Relaxed structures from a DFT study of cyclo[C(CHCH)CHCHCHCH] adsorbed on Rh(111)

They can include metastable forms and reference structures, such as a clean host or a free molecule. Learned potentials proposed many of the starting structures, and made any amorphous part.

A slab (C7H6Rh64), relaxed in rev-vdW-DF2 with the first 32 atoms held:
77
Lattice="10.7803 0 0 -5.3901 9.336 0 0 0 22.5" pbc="T T F"
Rh 0 1.556 6
Rh 2.695 1.556 6
Rh 5.39 1.556 6
Rh 8.085 1.556 6
Rh -1.347 3.89 6
Rh 1.347 3.89 6
Rh 4.043 3.89 6
Rh 6.738 3.89 6
Rh -2.695 6.224 6
Rh 0 6.224 6
Rh 2.695 6.224 6
Rh 5.39 6.224 6
Rh -4.043 8.558 6
Rh -1.348 8.558 6
Rh 1.348 8.558 6
Rh 4.043 8.558 6
Rh 1.347 0.778 8.2
Rh 4.043 0.778 8.2
Rh 6.738 0.778 8.2
Rh 9.433 0.778 8.2
Rh 0 3.112 8.2
Rh 2.695 3.112 8.2
Rh 5.39 3.112 8.2
Rh 8.085 3.112 8.2
Rh -1.347 5.446 8.2
Rh 1.347 5.446 8.2
Rh 4.043 5.446 8.2
Rh 6.738 5.446 8.2
Rh -2.695 7.78 8.2
Rh 0 7.78 8.2
Rh 2.695 7.78 8.2
Rh 5.39 7.78 8.2
Rh 0.005 0.013 10.375
Rh 8.069 0.001 10.361
Rh 1.345 2.348 10.372
Rh 4.032 2.334 10.361
Rh 6.729 2.337 10.36
Rh -1.352 2.35 10.366
Rh -2.687 4.674 10.396
Rh -0.007 4.674 10.38
Rh 2.68 4.668 10.365
Rh 5.387 4.67 10.367
Rh -4.034 6.998 10.369
Rh -1.357 7.001 10.373
Rh 1.323 6.995 10.372
Rh 4.033 6.997 10.36
Rh -2.685 9.329 10.39
Rh -0.022 9.326 10.383
Rh -0.011 1.531 12.538
Rh 2.709 1.562 12.535
Rh 5.377 1.574 12.522
Rh 8.057 1.552 12.518
Rh 4.015 3.893 12.534
Rh 6.698 3.88 12.532
Rh 2.707 6.22 12.516
Rh 5.365 6.225 12.527
Rh -4.086 8.581 12.518
Rh 1.377 8.582 12.512
Rh 4.031 8.557 12.524
Rh -1.388 3.865 12.632
Rh -2.742 6.24 12.581
Rh 0.022 6.261 12.573
Rh 1.356 3.892 12.656
Rh -1.356 8.573 12.73
C 0.106 3.492 14.176
C -1.027 5.763 14.598
C -2.311 6.493 14.637
C 0.052 6.728 14.647
H 0.239 2.521 14.699
C -0.955 4.309 14.692
C -1.981 7.926 14.747
C -0.554 8.072 14.74
H 1.039 6.5 15.053
H -3.174 6.069 15.161
H -2.671 8.656 15.172
H -0.02 8.926 15.159
H -1.677 3.849 15.381

A slab (C7H6Rh64), relaxed in rev-vdW-DF2 with the first 32 atoms held:
77
Lattice="10.7803 0 0 -5.3901 9.336 0 0 0 22.5" pbc="T T F"
Rh 0 1.556 6
Rh 2.695 1.556 6
Rh 5.39 1.556 6
Rh 8.085 1.556 6
Rh -1.347 3.89 6
Rh 1.347 3.89 6
Rh 4.043 3.89 6
Rh 6.738 3.89 6
Rh -2.695 6.224 6
Rh 0 6.224 6
Rh 2.695 6.224 6
Rh 5.39 6.224 6
Rh -4.043 8.558 6
Rh -1.348 8.558 6
Rh 1.348 8.558 6
Rh 4.043 8.558 6
Rh 1.347 0.778 8.2
Rh 4.043 0.778 8.2
Rh 6.738 0.778 8.2
Rh 9.433 0.778 8.2
Rh 0 3.112 8.2
Rh 2.695 3.112 8.2
Rh 5.39 3.112 8.2
Rh 8.085 3.112 8.2
Rh -1.347 5.446 8.2
Rh 1.347 5.446 8.2
Rh 4.043 5.446 8.2
Rh 6.738 5.446 8.2
Rh -2.695 7.78 8.2
Rh 0 7.78 8.2
Rh 2.695 7.78 8.2
Rh 5.39 7.78 8.2
Rh -0.003 0.015 10.358
Rh 2.699 0.013 10.369
Rh -1.354 2.345 10.364
Rh 4.035 2.334 10.375
Rh 6.716 2.326 10.373
Rh 1.351 2.35 10.365
Rh 0 4.696 10.38
Rh 2.696 4.667 10.378
Rh 5.379 4.661 10.37
Rh 8.073 4.673 10.358
Rh -1.349 7.01 10.37
Rh 1.335 7.012 10.399
Rh 4.033 7.004 10.361
Rh 6.73 7.01 10.364
Rh -0.002 9.332 10.37
Rh 2.677 9.333 10.377
Rh -0.008 1.575 12.532
Rh 8.124 1.587 12.51
Rh -1.362 3.916 12.527
Rh 1.3 3.932 12.523
Rh 6.747 3.903 12.52
Rh -2.736 6.218 12.517
Rh 2.726 6.205 12.529
Rh 5.375 6.208 12.531
Rh -4.075 8.58 12.522
Rh -1.406 8.555 12.506
Rh 4.075 8.561 12.52
Rh 2.646 1.585 12.645
Rh 5.421 1.557 12.602
Rh 4.014 3.865 12.675
Rh -0.036 6.271 12.665
Rh 1.444 8.557 12.688
C 3.563 2.481 14.213
C -1.106 8.649 14.55
C 5.181 0.491 14.587
C 4.838 1.892 14.634
C -0.265 7.428 14.621
C 1.163 9.308 14.724
C 1.121 7.877 14.752
H 2.952 3.025 14.954
H -2.078 8.691 15.049
H 7.386 0.583 15.08
H -0.629 6.537 15.145
H 1.921 7.24 15.127
H 5.528 2.538 15.196

A slab (C7H6Rh64), relaxed in rev-vdW-DF2 with the first 32 atoms held:
77
Lattice="10.7803 0 0 -5.3901 9.336 0 0 0 22.5" pbc="T T F"
Rh 0 1.556 6
Rh 2.695 1.556 6
Rh 5.39 1.556 6
Rh 8.085 1.556 6
Rh -1.347 3.89 6
Rh 1.347 3.89 6
Rh 4.043 3.89 6
Rh 6.738 3.89 6
Rh -2.695 6.224 6
Rh 0 6.224 6
Rh 2.695 6.224 6
Rh 5.39 6.224 6
Rh -4.043 8.558 6
Rh -1.348 8.558 6
Rh 1.348 8.558 6
Rh 4.043 8.558 6
Rh 1.347 0.778 8.2
Rh 4.043 0.778 8.2
Rh 6.738 0.778 8.2
Rh 9.433 0.778 8.2
Rh 0 3.112 8.2
Rh 2.695 3.112 8.2
Rh 5.39 3.112 8.2
Rh 8.085 3.112 8.2
Rh -1.347 5.446 8.2
Rh 1.347 5.446 8.2
Rh 4.043 5.446 8.2
Rh 6.738 5.446 8.2
Rh -2.695 7.78 8.2
Rh 0 7.78 8.2
Rh 2.695 7.78 8.2
Rh 5.39 7.78 8.2
Rh 4.039 2.334 10.349
Rh 8.076 0.003 10.36
Rh 1.341 2.346 10.366
Rh 9.416 2.344 10.359
Rh 6.728 2.364 10.388
Rh -0.005 4.669 10.37
Rh 2.704 4.668 10.356
Rh 5.38 4.67 10.387
Rh 8.063 4.678 10.384
Rh -1.353 6.994 10.373
Rh 1.365 6.993 10.396
Rh 4.043 6.99 10.386
Rh 6.734 6.992 10.369
Rh -2.699 9.334 10.355
Rh 0.001 9.333 10.365
Rh 5.38 9.334 10.357
Rh 2.684 1.534 12.51
Rh 5.369 1.549 12.522
Rh -0.017 1.566 12.522
Rh 8.069 1.561 12.529
Rh -1.349 3.881 12.522
Rh 1.297 3.892 12.539
Rh -0.021 6.242 12.531
Rh -4.043 8.61 12.511
Rh -1.349 8.568 12.521
Rh 1.338 8.566 12.538
Rh 4.009 8.615 12.518
Rh 3.974 3.832 12.594
Rh -2.689 6.246 12.609
Rh 5.398 6.298 12.593
Rh 6.717 3.882 12.709
Rh 2.696 6.25 12.721
C 2.915 4.683 14.109
C 5.143 5.637 14.601
C 6.149 6.67 14.645
H 2.049 4.271 14.673
C 5.852 4.328 14.667
C 7.26 4.591 14.727
C 3.676 5.758 14.678
C -3.295 6.046 14.656
H 5.968 7.698 14.968
H 5.372 3.448 15.097
H 7.993 3.909 15.16
H -2.47 6.508 15.208
H 3.251 6.423 15.443
